Relaxed structures: Fm-3m ScAs(100) on P63/mmc Ru(10-10)

3 cells of ScAs(100) on 4 of Ru(10-10), with [001] along [1-210]; the film is strained by +4.0% and −1.3% in the plane and −0.4% along its normal. The learned potential PET-MAD placed the film on the substrate, for up to three pairs of terminations. DFT then relaxed up to 6 Å on each side of the interface, with the rest of the substrate held and the rest of the film rigid, and the same atoms of each slab alone.

The interface (15 As, 40 Ru and 15 Sc atoms), relaxed in r2SCAN+rVV10:
70
Lattice="-5.3983 0 0 -2.6992 -8.5338 0 0 0 36" pbc="T T F"
Ru -5.397 -5.338 6.567
Ru -2.698 -5.338 6.567
Ru -5.397 -1.071 6.567
Ru -2.698 -1.071 6.567
Ru -6.746 -7.471 7.229
Ru -4.047 -7.471 7.229
Ru -4.047 -3.204 7.229
Ru -1.348 -3.204 7.229
Ru -6.749 -5.335 8.753
Ru -4.05 -5.335 8.753
Ru -4.05 -1.068 8.753
Ru -1.35 -1.068 8.753
Ru -5.399 -7.469 9.522
Ru -2.699 -7.469 9.522
Ru -5.399 -3.202 9.522
Ru -2.699 -3.202 9.522
Ru -5.399 -5.334 11.107
Ru -2.7 -5.334 11.107
Ru -5.399 -1.067 11.107
Ru -2.7 -1.067 11.107
Ru -6.748 -7.47 11.875
Ru -4.049 -7.469 11.876
Ru -4.05 -3.196 11.87
Ru -1.35 -3.198 11.87
Ru -6.742 -5.338 13.449
Ru -4.049 -5.334 13.447
Ru -4.049 -1.058 13.473
Ru -1.35 -1.063 13.466
Ru -2.699 -3.198 14.147
Ru -2.7 -7.48 14.209
Ru -5.397 -7.446 14.217
Ru -5.398 -3.196 14.207
Ru -5.397 -5.317 15.745
Ru -2.696 -5.326 15.675
Ru -2.699 -1.069 15.693
Ru -5.4 -1.068 15.804
Ru -4 -3.205 16.483
Ru -1.398 -3.208 16.485
Ru -6.75 -7.441 16.555
Ru -4.044 -7.443 16.551
As -5.397 -5.948 18.18
As -5.398 -0.122 18.346
Sc -2.699 -5.685 18.472
Sc -2.697 -0.41 18.523
As -2.7 -3.046 18.613
Sc -5.399 -2.908 18.701
Sc -5.398 -5.858 21.247
As -2.7 -5.853 21.197
Sc -5.397 -0.131 21.233
As -2.698 -0.129 21.219
As -5.398 -3.004 21.315
Sc -2.699 -3.004 21.297
As -5.397 -5.837 23.961
Sc -2.698 -5.837 23.961
Sc -5.397 -2.992 23.961
As -2.698 -2.992 23.961
As -5.397 -0.148 23.961
Sc -2.698 -0.148 23.961
Sc -5.399 -5.833 26.69
As -2.7 -5.836 26.665
As -5.4 -2.991 26.665
Sc -2.7 -2.988 26.69
Sc -5.399 -0.144 26.69
As -2.7 -0.147 26.665
Sc -2.702 -5.83 29.29
Sc -5.401 -2.985 29.29
Sc -2.702 -0.141 29.29
As -5.398 -5.833 29.469
As -2.699 -2.989 29.469
As -5.398 -0.144 29.469

The strained slab of Fm-3m ScAs(100) alone (15 As and 15 Sc atoms), relaxed in r2SCAN+rVV10:
30
Lattice="-5.3983 0 0 -2.6992 -8.5338 0 0 0 25.6" pbc="T T F"
As -5.393 -5.772 7.291
As -2.694 -2.926 7.293
As -5.394 -0.083 7.292
Sc -2.696 -5.77 7.472
Sc -5.395 -2.925 7.473
Sc -2.697 -0.081 7.472
Sc -5.395 -5.774 10.068
As -2.695 -5.774 10.098
As -5.394 -2.93 10.098
Sc -2.695 -2.929 10.072
Sc -5.395 -0.086 10.069
As -2.695 -0.085 10.098
As -5.391 -5.776 12.802
Sc -2.692 -5.776 12.802
Sc -5.391 -2.931 12.802
As -2.692 -2.931 12.802
As -5.391 -0.086 12.802
Sc -2.692 -0.086 12.802
Sc -5.393 -5.771 15.531
As -2.695 -5.774 15.505
As -5.394 -2.93 15.505
Sc -2.694 -2.927 15.531
Sc -5.393 -0.082 15.531
As -2.695 -0.085 15.505
Sc -2.696 -5.769 18.131
Sc -5.395 -2.924 18.131
Sc -2.696 -0.079 18.131
As -5.392 -5.772 18.309
As -2.693 -2.927 18.309
As -5.392 -0.083 18.309
